Relaxed structures from a DFT study of Al(C2H5)3 adsorbed on Al-terminated θ-CuAl2(001) precovered with 2.2 acac per nm²

They can include metastable forms and reference structures, such as a clean host or a free molecule. Learned potentials proposed many of the starting structures, and made any amorphous part.

A slab (Al81C26Cu30H43O8), relaxed in rev-vdW-DF2 with the first 60 atoms held:
188
Lattice="13.5152 0 0 0 13.5152 0 0 0 27.5" pbc="T T F"
Al 2.275 0.068 6
Al 5.474 0.428 6
Al 13.447 2.275 6
Al 3.131 2.635 6
Al 7.681 2.771 6
Al 10.88 3.131 6
Al 5.338 4.978 6
Al 8.537 5.338 6
Al 13.087 5.474 6
Al 2.771 5.834 6
Al 10.744 7.681 6
Al 0.428 8.041 6
Al 4.978 8.177 6
Al 8.177 8.537 6
Al 2.635 10.384 6
Al 5.834 10.744 6
Al 10.384 10.88 6
Al 0.068 11.24 6
Al 8.041 13.087 6
Al 11.24 13.447 6
Cu 0 0 7.218
Cu 9.461 1.352 7.218
Cu 5.406 2.703 7.218
Cu 1.352 4.055 7.218
Cu 10.812 5.406 7.218
Cu 6.758 6.758 7.218
Cu 2.703 8.109 7.218
Cu 12.164 9.461 7.218
Cu 8.109 10.812 7.218
Cu 4.055 12.164 7.218
Al 3.987 0.924 8.435
Al 7.186 1.284 8.435
Al 11.736 1.419 8.435
Al 1.419 1.779 8.435
Al 9.393 3.627 8.435
Al 12.591 3.987 8.435
Al 3.627 4.122 8.435
Al 6.826 4.482 8.435
Al 1.284 6.33 8.435
Al 4.482 6.69 8.435
Al 9.033 6.826 8.435
Al 12.232 7.186 8.435
Al 6.69 9.033 8.435
Al 9.889 9.393 8.435
Al 0.924 9.529 8.435
Al 4.122 9.889 8.435
Al 12.096 11.736 8.435
Al 1.779 12.096 8.435
Al 6.33 12.232 8.435
Al 9.529 12.591 8.435
Cu 0 0 9.653
Cu 9.461 1.352 9.653
Cu 5.406 2.703 9.653
Cu 1.352 4.055 9.653
Cu 10.812 5.406 9.653
Cu 6.758 6.758 9.653
Cu 2.703 8.109 9.653
Cu 12.164 9.461 9.653
Cu 8.109 10.812 9.653
Cu 4.055 12.164 9.653
Al 2.28 0.059 10.774
Al 5.501 0.403 10.816
Al 3.108 2.609 10.812
Al 7.705 2.795 10.815
Al 5.312 5.002 10.811
Al 8.531 5.344 10.771
Al 2.763 5.831 10.772
Al 10.628 7.692 10.775
Al 0.418 7.927 10.773
Al 10.395 10.997 10.778
Al 0.183 11.231 10.774
Al 8.05 13.092 10.777
Al 11.272 0.05 10.917
Al 13.443 2.273 10.929
Al 10.886 3.136 10.932
Al 13.058 5.359 10.914
Al 4.973 8.185 10.924
Al 8.059 8.568 10.913
Al 2.753 10.354 10.918
Al 5.838 10.741 10.93
Cu 9.435 1.388 12.078
Cu 5.409 2.702 12.115
Cu 1.381 4.022 12.073
Cu 6.716 6.731 12.076
Cu 4.089 12.188 12.078
Cu 0.02 0.007 12.177
Cu 10.8 5.405 12.181
Cu 2.706 8.096 12.18
Cu 12.158 9.463 12.184
Cu 8.103 10.833 12.188
Al 12.39 7.139 12.949
Al 9.831 9.236 12.945
Al 0.968 9.681 12.948
Al 3.854 0.998 13.011
Al 7.117 1.151 13.022
Al 3.704 4.256 13.012
Al 6.956 4.409 13.017
Al 11.948 11.789 12.955
Al 1.673 6.147 13.292
Al 8.848 6.442 13.286
Al 1.963 12.476 13.295
Al 9.163 12.776 13.297
Al 11.661 1.462 13.366
Al 1.33 1.849 13.386
Al 9.485 3.567 13.388
Al 12.681 3.963 13.374
Al 4.545 6.79 13.393
Al 6.644 8.961 13.351
Al 4.142 9.967 13.387
Al 6.257 12.14 13.4
O 0.097 6.519 14.22
O 9.196 8.023 14.228
O 1.583 10.899 14.224
O 10.741 12.417 14.238
C 7.872 8.423 14.937
C 11.176 0.226 14.954
O 0.88 2.51 15.011
O 9.975 2.917 15.003
C 13.197 5.205 14.952
O 5.165 7.211 15.039
C 2.894 10.483 14.964
O 5.591 11.698 15.028
H 13.168 12.921 15.336
H 11.224 6.037 15.389
H 2.054 8.511 15.404
H 8.679 10.415 15.406
C 9.971 0.656 15.715
C 9.466 1.922 15.746
C 1.406 3.514 15.728
C 0.908 4.782 15.686
C 6.185 6.697 15.738
C 7.452 7.197 15.674
C 3.312 11.717 15.688
C 4.576 12.228 15.727
H 5.339 0.706 15.901
H 3.39 2.738 15.941
C 12.095 5.609 15.914
C 2.485 9.382 15.929
C 8.249 9.529 15.905
C 12.313 13.354 15.886
H 7.483 2.694 15.987
H 5.431 4.708 15.981
H 11.317 8.988 16.269
H 12.68 0.745 16.392
H 1.345 5.516 16.379
H 8.194 6.757 16.354
H 2.572 12.161 16.37
H 9.55 13.448 16.427
H 11.743 4.718 16.457
H 3.377 9.029 16.469
H 7.357 9.852 16.464
C 8.309 2.313 16.616
C 2.58 3.134 16.579
C 5.83 5.527 16.606
H 12.459 6.35 16.647
H 9.023 9.139 16.605
H 12.71 10.011 16.645
H 11.985 12.629 16.65
C 4.934 13.426 16.554
H 1.745 9.747 16.664
H 4.068 0.303 17.104
C 11.886 9.435 17.102
H 7.945 1.473 17.22
H 2.961 3.984 17.158
H 6.693 5.159 17.176
H 2.295 2.323 17.269
H 8.605 3.14 17.283
H 5.027 5.811 17.306
H 5.731 13.168 17.268
H 10.658 11.192 17.443
H 10.052 6.609 17.623
H 7.938 12.227 17.648
H 12.342 8.602 17.658
C 10.999 10.303 18.008
C 10.006 6.6 18.723
C 8.061 12.263 18.744
Al 9.336 9.558 18.791
H 11.608 10.723 18.833
H 7.997 7.417 18.945
H 9.043 12.724 18.938
H 9.732 5.575 19.026
H 11.033 6.776 19.077
H 7.298 12.958 19.133
H 6.957 10.432 19.166
C 9.031 7.658 19.26
C 7.958 10.86 19.363
H 8.996 7.605 20.366
H 8.009 10.939 20.466

A slab (Al81C26Cu30H43O8), relaxed in rev-vdW-DF2 with the first 60 atoms held:
188
Lattice="13.5152 0 0 0 13.5152 0 0 0 27.5" pbc="T T F"
Al 2.275 0.068 6
Al 5.474 0.428 6
Al 13.447 2.275 6
Al 3.131 2.635 6
Al 7.681 2.771 6
Al 10.88 3.131 6
Al 5.338 4.978 6
Al 8.537 5.338 6
Al 13.087 5.474 6
Al 2.771 5.834 6
Al 10.744 7.681 6
Al 0.428 8.041 6
Al 4.978 8.177 6
Al 8.177 8.537 6
Al 2.635 10.384 6
Al 5.834 10.744 6
Al 10.384 10.88 6
Al 0.068 11.24 6
Al 8.041 13.087 6
Al 11.24 13.447 6
Cu 0 0 7.218
Cu 9.461 1.352 7.218
Cu 5.406 2.703 7.218
Cu 1.352 4.055 7.218
Cu 10.812 5.406 7.218
Cu 6.758 6.758 7.218
Cu 2.703 8.109 7.218
Cu 12.164 9.461 7.218
Cu 8.109 10.812 7.218
Cu 4.055 12.164 7.218
Al 3.987 0.924 8.435
Al 7.186 1.284 8.435
Al 11.736 1.419 8.435
Al 1.419 1.779 8.435
Al 9.393 3.627 8.435
Al 12.591 3.987 8.435
Al 3.627 4.122 8.435
Al 6.826 4.482 8.435
Al 1.284 6.33 8.435
Al 4.482 6.69 8.435
Al 9.033 6.826 8.435
Al 12.232 7.186 8.435
Al 6.69 9.033 8.435
Al 9.889 9.393 8.435
Al 0.924 9.529 8.435
Al 4.122 9.889 8.435
Al 12.096 11.736 8.435
Al 1.779 12.096 8.435
Al 6.33 12.232 8.435
Al 9.529 12.591 8.435
Cu 0 0 9.653
Cu 9.461 1.352 9.653
Cu 5.406 2.703 9.653
Cu 1.352 4.055 9.653
Cu 10.812 5.406 9.653
Cu 6.758 6.758 9.653
Cu 2.703 8.109 9.653
Cu 12.164 9.461 9.653
Cu 8.109 10.812 9.653
Cu 4.055 12.164 9.653
Al 2.282 0.061 10.772
Al 5.501 0.403 10.815
Al 3.107 2.609 10.816
Al 7.704 2.793 10.814
Al 5.31 5.001 10.81
Al 8.531 5.343 10.77
Al 2.762 5.831 10.773
Al 10.629 7.69 10.771
Al 0.418 7.928 10.777
Al 10.396 10.996 10.779
Al 0.185 11.231 10.774
Al 8.05 13.091 10.778
Al 11.271 0.048 10.916
Al 13.441 2.274 10.93
Al 10.884 3.135 10.93
Al 13.056 5.358 10.918
Al 4.973 8.183 10.925
Al 8.06 8.566 10.911
Al 2.754 10.354 10.92
Al 5.839 10.739 10.932
Cu 9.433 1.387 12.078
Cu 5.407 2.7 12.115
Cu 1.378 4.024 12.075
Cu 6.718 6.727 12.073
Cu 4.092 12.187 12.079
Cu 0.02 0.009 12.176
Cu 10.799 5.401 12.181
Cu 2.706 8.097 12.182
Cu 12.163 9.464 12.182
Cu 8.107 10.829 12.188
Al 9.835 9.23 12.938
Al 3.86 0.993 13.018
Al 7.115 1.148 13.022
Al 3.701 4.258 13.012
Al 6.957 4.404 13.013
Al 12.385 7.139 12.951
Al 0.973 9.687 12.954
Al 11.955 11.789 12.958
Al 1.664 6.15 13.292
Al 8.848 6.43 13.286
Al 1.962 12.476 13.289
Al 9.171 12.773 13.297
Al 11.658 1.462 13.358
Al 1.336 1.848 13.381
Al 9.487 3.559 13.396
Al 12.679 3.962 13.385
Al 4.545 6.789 13.39
Al 6.648 8.952 13.352
Al 4.15 9.967 13.386
Al 6.265 12.137 13.396
O 0.09 6.523 14.227
O 9.203 8.014 14.218
O 1.595 10.905 14.231
O 10.75 12.417 14.241
C 7.882 8.409 14.932
C 11.172 0.233 14.951
O 0.863 2.521 14.996
O 9.946 2.919 15.023
C 13.186 5.21 14.962
O 5.18 7.209 15.032
C 2.907 10.48 14.966
O 5.61 11.667 15.02
H 13.176 12.96 15.338
H 11.214 6.053 15.395
H 2.049 8.513 15.398
H 8.67 10.406 15.401
C 9.96 0.649 15.711
C 1.393 3.515 15.725
C 0.894 4.783 15.698
C 6.197 6.68 15.724
C 7.466 7.177 15.662
C 3.339 11.701 15.704
C 4.609 12.197 15.741
C 9.446 1.911 15.753
H 3.376 2.73 15.927
H 5.425 4.694 15.931
C 12.08 5.616 15.922
C 2.497 9.374 15.925
C 8.264 9.509 15.9
C 12.318 13.389 15.884
H 5.401 0.66 15.953
H 7.456 2.662 16.003
H 11.454 9.086 15.965
H 12.787 10.22 16.237
H 8.212 6.729 16.333
H 12.674 0.794 16.372
H 1.332 5.511 16.397
H 2.609 12.142 16.398
H 9.544 13.432 16.418
H 11.72 4.722 16.456
H 3.392 9.006 16.451
H 7.387 9.811 16.491
C 8.285 2.282 16.628
C 2.567 3.121 16.571
C 5.838 5.496 16.571
H 9.06 9.123 16.576
C 4.997 13.369 16.592
H 12.443 6.349 16.664
H 1.77 9.74 16.672
H 12.003 12.674 16.662
C 12.072 9.553 16.752
H 6.701 5.107 17.125
H 4.146 0.243 17.167
H 7.928 1.43 17.221
H 2.951 3.965 17.159
H 12.661 8.743 17.212
H 2.281 2.303 17.252
H 8.574 3.102 17.305
H 5.043 5.773 17.283
H 10.717 11.158 17.313
H 5.803 13.08 17.286
H 10.141 6.882 17.844
C 11.215 10.293 17.79
H 7.949 11.78 17.922
H 11.868 10.742 18.564
Al 9.769 9.268 18.668
H 7.748 6.801 18.809
C 9.887 7.297 18.837
C 8.114 11.725 19.011
H 9.016 12.32 19.224
H 7.333 9.709 19.303
H 8.764 5.492 19.443
C 8.648 6.589 19.408
H 10.773 7.061 19.459
C 8.269 10.27 19.487
H 7.265 12.239 19.492
H 8.427 6.922 20.434
H 8.388 10.25 20.587

A slab (Al81C26Cu30H43O8), relaxed in rev-vdW-DF2 with the first 60 atoms held:
188
Lattice="13.5152 0 0 0 13.5152 0 0 0 27.5" pbc="T T F"
Al 2.275 0.068 6
Al 5.474 0.428 6
Al 13.447 2.275 6
Al 3.131 2.635 6
Al 7.681 2.771 6
Al 10.88 3.131 6
Al 5.338 4.978 6
Al 8.537 5.338 6
Al 13.087 5.474 6
Al 2.771 5.834 6
Al 10.744 7.681 6
Al 0.428 8.041 6
Al 4.978 8.177 6
Al 8.177 8.537 6
Al 2.635 10.384 6
Al 5.834 10.744 6
Al 10.384 10.88 6
Al 0.068 11.24 6
Al 8.041 13.087 6
Al 11.24 13.447 6
Cu 0 0 7.218
Cu 9.461 1.352 7.218
Cu 5.406 2.703 7.218
Cu 1.352 4.055 7.218
Cu 10.812 5.406 7.218
Cu 6.758 6.758 7.218
Cu 2.703 8.109 7.218
Cu 12.164 9.461 7.218
Cu 8.109 10.812 7.218
Cu 4.055 12.164 7.218
Al 3.987 0.924 8.435
Al 7.186 1.284 8.435
Al 11.736 1.419 8.435
Al 1.419 1.779 8.435
Al 9.393 3.627 8.435
Al 12.591 3.987 8.435
Al 3.627 4.122 8.435
Al 6.826 4.482 8.435
Al 1.284 6.33 8.435
Al 4.482 6.69 8.435
Al 9.033 6.826 8.435
Al 12.232 7.186 8.435
Al 6.69 9.033 8.435
Al 9.889 9.393 8.435
Al 0.924 9.529 8.435
Al 4.122 9.889 8.435
Al 12.096 11.736 8.435
Al 1.779 12.096 8.435
Al 6.33 12.232 8.435
Al 9.529 12.591 8.435
Cu 0 0 9.653
Cu 9.461 1.352 9.653
Cu 5.406 2.703 9.653
Cu 1.352 4.055 9.653
Cu 10.812 5.406 9.653
Cu 6.758 6.758 9.653
Cu 2.703 8.109 9.653
Cu 12.164 9.461 9.653
Cu 8.109 10.812 9.653
Cu 4.055 12.164 9.653
Al 2.862 5.823 10.698
Al 10.647 7.685 10.741
Al 5.535 0.433 10.771
Al 3.139 2.601 10.809
Al 10.866 3.138 10.809
Al 8.527 5.355 10.802
Al 0.437 7.965 10.833
Al 4.992 8.203 10.805
Al 5.863 10.764 10.843
Al 10.409 10.966 10.829
Al 0.138 11.234 10.755
Al 11.283 0.012 10.917
Al 2.283 0.06 10.852
Al 13.422 2.287 10.926
Al 7.714 2.8 10.885
Al 5.45 4.989 10.905
Al 13.043 5.375 10.93
Al 8.114 8.566 10.874
Al 2.683 10.387 10.855
Al 8.114 13.087 10.909
Cu 1.357 4.071 12.043
Cu 9.479 1.351 12.143
Cu 5.473 2.809 12.137
Cu 10.77 5.425 12.146
Cu 6.732 6.792 12.052
Cu 2.732 8.136 12.137
Cu 4.045 12.178 12.133
Cu 0.067 0.044 12.205
Cu 12.129 9.438 12.156
Cu 8.176 10.823 12.188
Al 3.622 4.35 12.923
Al 0.989 9.744 12.95
Al 4.013 1.006 13.026
Al 12.345 7.139 12.966
Al 9.827 9.068 12.992
Al 4.349 9.882 13.043
Al 12.116 11.741 12.991
Al 6.34 12.466 13.029
Al 1.51 1.859 13.238
Al 1.6 6.259 13.16
Al 7.238 1.466 13.271
Al 8.761 6.257 13.342
Al 4.589 6.973 13.348
Al 11.643 1.322 13.41
Al 10.085 3.45 13.435
Al 6.81 8.99 13.362
Al 1.961 12.344 13.483
Al 9.266 12.648 13.529
Al 12.863 3.846 13.6
Al 6.125 4.781 13.904
O 0.108 6.588 14.231
O 7.918 4.902 14.305
O 9.15 7.814 14.283
O 10.995 12.344 14.308
O 0.73 2.715 14.755
C 8.684 3.768 14.91
O 5.518 6.374 14.918
C 13.268 5.307 14.997
C 7.908 8.479 15.026
C 11.352 0.141 15.092
C 7.797 2.539 15.106
H 13.48 13.228 15.068
H 9.115 10.315 15.15
O 8.492 12.754 15.162
O 5.735 3.671 15.352
H 4.376 13.025 15.382
H 2.014 0.097 15.516
H 11.323 6.145 15.51
Al 1.228 10.473 15.499
H 8.39 1.736 15.569
C 1.374 3.556 15.623
H 12.159 8.569 15.565
C 2.272 12.542 15.632
H 3.248 2.556 15.689
C 6.503 2.671 15.651
C 0.974 4.846 15.71
C 12.711 0.046 15.772
C 8.537 9.632 15.793
H 12.144 11.036 15.849
H 3.379 7.818 15.908
H 4.398 9.263 15.939
C 12.194 5.677 15.998
C 6.243 6.74 16.038
C 7.314 7.565 16.043
H 4.12 11.388 15.975
C 3.741 12.418 16.046
H 12.989 1.064 16.089
C 10.369 0.261 16.198
H 6.257 0.628 16.243
H 9.644 5.196 16.249
C 9.124 4.232 16.296
H 7.747 10.243 16.255
C 9.141 13.2 16.252
C 2.496 2.952 16.392
H 1.458 5.506 16.444
C 12.926 10.454 16.351
H 11.853 4.763 16.505
C 3.637 8.705 16.512
C 12.418 9.022 16.536
H 1.616 12.296 16.497
C 5.943 1.629 16.566
H 4.851 1.68 16.61
H 9.209 9.258 16.587
H 9.8 3.488 16.747
H 12.705 12.913 16.659
H 12.572 6.37 16.767
C 2.396 9.532 16.822
H 2.138 2.107 17.005
H 2.981 3.694 17.039
H 8.251 4.353 16.962
H 7.764 7.658 17.041
H 13.168 8.366 17.004
H 10.779 0.625 17.145
H 3.909 12.766 17.08
H 11.51 8.975 17.163
H 5.989 4.982 17.257
C 5.766 6.058 17.288
H 13.061 10.924 17.347
H 4.673 6.15 17.368
H 4.135 8.346 17.427
H 1.671 8.887 17.352
H 7.365 12.949 17.467
H 6.347 1.791 17.581
H 2.65 10.325 17.552
C 8.457 12.917 17.562
H 8.721 11.901 17.899
H 6.232 6.496 18.18
H 8.778 0.105 18.343

A slab (Al81C26Cu30H43O8), relaxed in rev-vdW-DF2 with the first 60 atoms held:
188
Lattice="13.5152 0 0 0 13.5152 0 0 0 27.5" pbc="T T F"
Al 2.275 0.068 6
Al 5.474 0.428 6
Al 13.447 2.275 6
Al 3.131 2.635 6
Al 7.681 2.771 6
Al 10.88 3.131 6
Al 5.338 4.978 6
Al 8.537 5.338 6
Al 13.087 5.474 6
Al 2.771 5.834 6
Al 10.744 7.681 6
Al 0.428 8.041 6
Al 4.978 8.177 6
Al 8.177 8.537 6
Al 2.635 10.384 6
Al 5.834 10.744 6
Al 10.384 10.88 6
Al 0.068 11.24 6
Al 8.041 13.087 6
Al 11.24 13.447 6
Cu 0 0 7.218
Cu 9.461 1.352 7.218
Cu 5.406 2.703 7.218
Cu 1.352 4.055 7.218
Cu 10.812 5.406 7.218
Cu 6.758 6.758 7.218
Cu 2.703 8.109 7.218
Cu 12.164 9.461 7.218
Cu 8.109 10.812 7.218
Cu 4.055 12.164 7.218
Al 3.987 0.924 8.435
Al 7.186 1.284 8.435
Al 11.736 1.419 8.435
Al 1.419 1.779 8.435
Al 9.393 3.627 8.435
Al 12.591 3.987 8.435
Al 3.627 4.122 8.435
Al 6.826 4.482 8.435
Al 1.284 6.33 8.435
Al 4.482 6.69 8.435
Al 9.033 6.826 8.435
Al 12.232 7.186 8.435
Al 6.69 9.033 8.435
Al 9.889 9.393 8.435
Al 0.924 9.529 8.435
Al 4.122 9.889 8.435
Al 12.096 11.736 8.435
Al 1.779 12.096 8.435
Al 6.33 12.232 8.435
Al 9.529 12.591 8.435
Cu 0 0 9.653
Cu 9.461 1.352 9.653
Cu 5.406 2.703 9.653
Cu 1.352 4.055 9.653
Cu 10.812 5.406 9.653
Cu 6.758 6.758 9.653
Cu 2.703 8.109 9.653
Cu 12.164 9.461 9.653
Cu 8.109 10.812 9.653
Cu 4.055 12.164 9.653
Al 2.28 0.059 10.774
Al 5.501 0.403 10.816
Al 3.107 2.609 10.812
Al 7.705 2.795 10.816
Al 5.311 5.002 10.811
Al 8.531 5.344 10.771
Al 2.763 5.831 10.773
Al 10.628 7.691 10.775
Al 0.418 7.926 10.773
Al 10.394 10.997 10.777
Al 0.183 11.231 10.774
Al 8.05 13.092 10.777
Al 11.272 0.051 10.918
Al 13.443 2.272 10.93
Al 10.886 3.136 10.932
Al 13.058 5.358 10.915
Al 4.973 8.184 10.924
Al 8.058 8.568 10.913
Al 2.752 10.354 10.918
Al 5.837 10.741 10.93
Cu 9.435 1.388 12.078
Cu 5.409 2.702 12.114
Cu 1.381 4.022 12.073
Cu 6.716 6.731 12.076
Cu 4.088 12.188 12.078
Cu 0.019 0.006 12.178
Cu 10.799 5.405 12.182
Cu 2.706 8.096 12.181
Cu 12.158 9.463 12.183
Cu 8.102 10.832 12.188
Al 12.389 7.139 12.949
Al 9.831 9.236 12.945
Al 0.968 9.681 12.948
Al 3.853 0.999 13.011
Al 7.116 1.151 13.022
Al 3.704 4.256 13.012
Al 6.955 4.409 13.017
Al 11.946 11.789 12.955
Al 1.671 6.147 13.292
Al 8.848 6.441 13.286
Al 1.962 12.476 13.296
Al 9.16 12.776 13.297
Al 11.66 1.46 13.369
Al 1.329 1.849 13.387
Al 9.484 3.566 13.389
Al 12.679 3.962 13.376
Al 4.545 6.79 13.393
Al 6.644 8.961 13.351
Al 4.142 9.967 13.388
Al 6.256 12.14 13.4
O 0.095 6.519 14.22
O 9.196 8.023 14.227
O 1.582 10.898 14.223
O 10.737 12.415 14.237
C 7.872 8.423 14.936
C 11.173 0.222 14.955
O 0.878 2.511 15.011
O 9.972 2.914 15.004
C 13.195 5.205 14.953
O 5.165 7.211 15.039
C 2.893 10.483 14.964
O 5.589 11.699 15.028
H 13.162 12.913 15.341
H 11.221 6.038 15.39
H 2.054 8.511 15.405
H 8.678 10.416 15.402
C 9.966 0.653 15.715
C 9.462 1.918 15.746
C 1.405 3.515 15.728
C 0.906 4.783 15.687
C 6.185 6.698 15.739
C 7.452 7.199 15.674
C 3.31 11.717 15.688
C 4.574 12.229 15.726
H 5.332 0.709 15.897
H 3.39 2.74 15.938
C 12.093 5.61 15.915
C 2.485 9.382 15.929
C 8.249 9.53 15.902
C 12.307 13.346 15.889
H 7.479 2.689 15.987
H 5.432 4.708 15.984
H 11.324 8.988 16.308
H 12.674 0.734 16.401
H 1.343 5.516 16.381
H 8.195 6.758 16.354
H 2.57 12.161 16.369
H 9.545 13.445 16.427
H 11.74 4.719 16.458
H 3.377 9.03 16.47
H 7.358 9.854 16.461
C 8.305 2.31 16.616
C 2.58 3.134 16.578
C 5.831 5.529 16.608
H 12.457 6.351 16.648
H 9.025 9.143 16.601
H 11.975 12.618 16.649
C 4.93 13.429 16.552
H 1.744 9.747 16.664
H 12.715 10 16.723
H 4.064 0.304 17.101
H 7.941 1.469 17.22
H 2.96 3.985 17.158
H 6.695 5.162 17.178
C 11.879 9.424 17.157
H 2.296 2.322 17.267
H 8.601 3.137 17.283
H 5.028 5.813 17.308
H 5.728 13.172 17.265
H 10.651 11.184 17.491
H 10.038 6.592 17.633
H 7.928 12.22 17.65
H 12.319 8.583 17.714
C 10.977 10.288 18.053
C 9.968 6.58 18.732
C 8.032 12.246 18.748
Al 9.299 9.538 18.799
H 7.957 7.397 18.916
H 11.572 10.697 18.893
H 9.687 5.553 19.025
H 9.012 12.702 18.963
H 10.989 6.753 19.108
H 6.914 10.415 19.132
H 7.264 12.941 19.13
C 8.984 7.636 19.253
C 7.912 10.839 19.353
H 8.926 7.579 20.357
H 7.94 10.908 20.457

A slab (Al81C26Cu30H43O8), relaxed in rev-vdW-DF2 with the first 60 atoms held:
188
Lattice="13.5152 0 0 0 13.5152 0 0 0 27.5" pbc="T T F"
Al 2.275 0.068 6
Al 5.474 0.428 6
Al 13.447 2.275 6
Al 3.131 2.635 6
Al 7.681 2.771 6
Al 10.88 3.131 6
Al 5.338 4.978 6
Al 8.537 5.338 6
Al 13.087 5.474 6
Al 2.771 5.834 6
Al 10.744 7.681 6
Al 0.428 8.041 6
Al 4.978 8.177 6
Al 8.177 8.537 6
Al 2.635 10.384 6
Al 5.834 10.744 6
Al 10.384 10.88 6
Al 0.068 11.24 6
Al 8.041 13.087 6
Al 11.24 13.447 6
Cu 0 0 7.218
Cu 9.461 1.352 7.218
Cu 5.406 2.703 7.218
Cu 1.352 4.055 7.218
Cu 10.812 5.406 7.218
Cu 6.758 6.758 7.218
Cu 2.703 8.109 7.218
Cu 12.164 9.461 7.218
Cu 8.109 10.812 7.218
Cu 4.055 12.164 7.218
Al 3.987 0.924 8.435
Al 7.186 1.284 8.435
Al 11.736 1.419 8.435
Al 1.419 1.779 8.435
Al 9.393 3.627 8.435
Al 12.591 3.987 8.435
Al 3.627 4.122 8.435
Al 6.826 4.482 8.435
Al 1.284 6.33 8.435
Al 4.482 6.69 8.435
Al 9.033 6.826 8.435
Al 12.232 7.186 8.435
Al 6.69 9.033 8.435
Al 9.889 9.393 8.435
Al 0.924 9.529 8.435
Al 4.122 9.889 8.435
Al 12.096 11.736 8.435
Al 1.779 12.096 8.435
Al 6.33 12.232 8.435
Al 9.529 12.591 8.435
Cu 0 0 9.653
Cu 9.461 1.352 9.653
Cu 5.406 2.703 9.653
Cu 1.352 4.055 9.653
Cu 10.812 5.406 9.653
Cu 6.758 6.758 9.653
Cu 2.703 8.109 9.653
Cu 12.164 9.461 9.653
Cu 8.109 10.812 9.653
Cu 4.055 12.164 9.653
Al 10.953 3.124 10.718
Al 2.854 5.819 10.703
Al 0.385 7.935 10.743
Al 5.489 0.383 10.813
Al 3.083 2.539 10.773
Al 7.711 2.879 10.777
Al 10.657 7.707 10.758
Al 4.991 8.217 10.782
Al 2.647 10.409 10.839
Al 10.379 10.905 10.827
Al 0.051 11.277 10.841
Al 13.468 2.269 10.916
Al 5.424 4.98 10.9
Al 13.051 5.394 10.939
Al 8.115 8.543 10.885
Al 5.831 10.758 10.901
Al 8.07 13.054 10.893
Al 2.221 13.476 10.907
Al 11.236 13.478 10.877
Al 8.565 5.436 10.953
Cu 1.34 4.084 12.049
Cu 2.638 8.122 12.031
Cu 9.399 1.354 12.125
Cu 5.397 2.692 12.126
Cu 12.144 9.497 12.125
Cu 8.122 10.81 12.101
Cu 10.842 5.427 12.162
Cu 6.79 6.727 12.218
Cu 4.022 12.168 12.204
Cu 13.495 0.034 12.257
Al 7.069 1.137 12.948
Al 0.923 9.655 12.884
Al 3.784 1.01 13.004
Al 9.422 3.621 12.985
Al 3.609 4.25 12.966
Al 12.265 7.244 13.002
Al 11.671 1.713 13.083
Al 1.596 6.249 13.131
Al 4.465 6.824 13.092
Al 9.818 9.232 13.103
Al 11.861 11.813 13.095
Al 6.608 9.043 13.232
Al 3.992 9.8 13.238
Al 1.349 1.955 13.346
Al 6.183 11.847 13.393
Al 9.403 12.62 13.427
Al 6.474 4.432 13.464
Al 9.044 6.684 13.548
Al 12.793 4.07 13.722
Al 1.755 12.543 13.689
O 8.152 4.146 14.225
O 0.139 6.752 14.152
O 1.591 10.717 14.225
O 6.831 13.337 14.284
O 6.493 10.533 14.707
O 0.686 2.968 14.807
C 2.826 10.193 14.919
O 5.615 4.559 15.038
C 8.141 13.075 15.034
C 8.562 5.323 15.097
C 13.284 5.585 15.091
H 12.773 1.032 15.183
H 8.533 1.704 15.197
H 1.992 8.186 15.179
H 12.544 10.912 15.287
H 10.536 4.445 15.463
O 1.793 12.977 15.526
C 1.377 3.785 15.65
C 1.016 5.091 15.736
H 11.495 6.691 15.699
C 3.444 11.243 15.749
C 8.42 0.817 15.841
H 3.326 2.893 15.756
C 2.482 8.976 15.767
C 7.34 10.75 15.783
H 11.485 0.106 15.942
C 6.133 5.423 15.947
C 7.433 5.803 15.942
C 8.04 11.894 15.925
C 9.629 4.75 16.013
C 3.025 12.492 16.025
H 4.152 0.8 16.125
C 12.414 6.264 16.134
C 12.433 0.638 16.161
H 3.418 8.558 16.174
H 7.696 8.684 16.194
H 4.408 10.954 16.178
H 9.362 0.706 16.401
C 2.482 3.154 16.419
H 4.25 6.321 16.446
C 12.868 10.956 16.354
H 9.223 3.866 16.537
H 1.533 5.727 16.468
H 0.014 10.082 16.465
H 7.604 1.012 16.559
H 12.979 7.091 16.602
H 1.831 9.238 16.617
H 11.485 2.561 16.716
H 7.75 6.501 16.721
C 7.384 9.598 16.73
Al 0.226 12.729 16.72
H 9.918 5.488 16.77
H 8.676 11.953 16.812
C 3.845 13.482 16.782
H 2.124 2.221 16.88
H 12.129 5.552 16.92
C 5.14 5.914 16.955
H 11.032 9.88 16.981
C 12.176 1.8 17.125
H 2.854 3.83 17.197
H 6.386 9.393 17.154
C 11.628 10.775 17.244
H 10.947 11.641 17.177
H 4.757 13.005 17.167
H 13.108 2.325 17.391
H 3.282 0.394 17.624
H 4.794 5.077 17.584
H 5.568 6.685 17.608
H 8.09 9.782 17.55
H 11.738 1.443 18.072
H 11.911 10.675 18.305
C 0.868 12.897 18.602
H 2.632 11.588 18.708
H 1.415 0.325 18.788
H 1.108 10.761 19.033
C 1.649 11.709 19.189
H 13.442 13.019 19.177
H 1.827 11.803 20.274
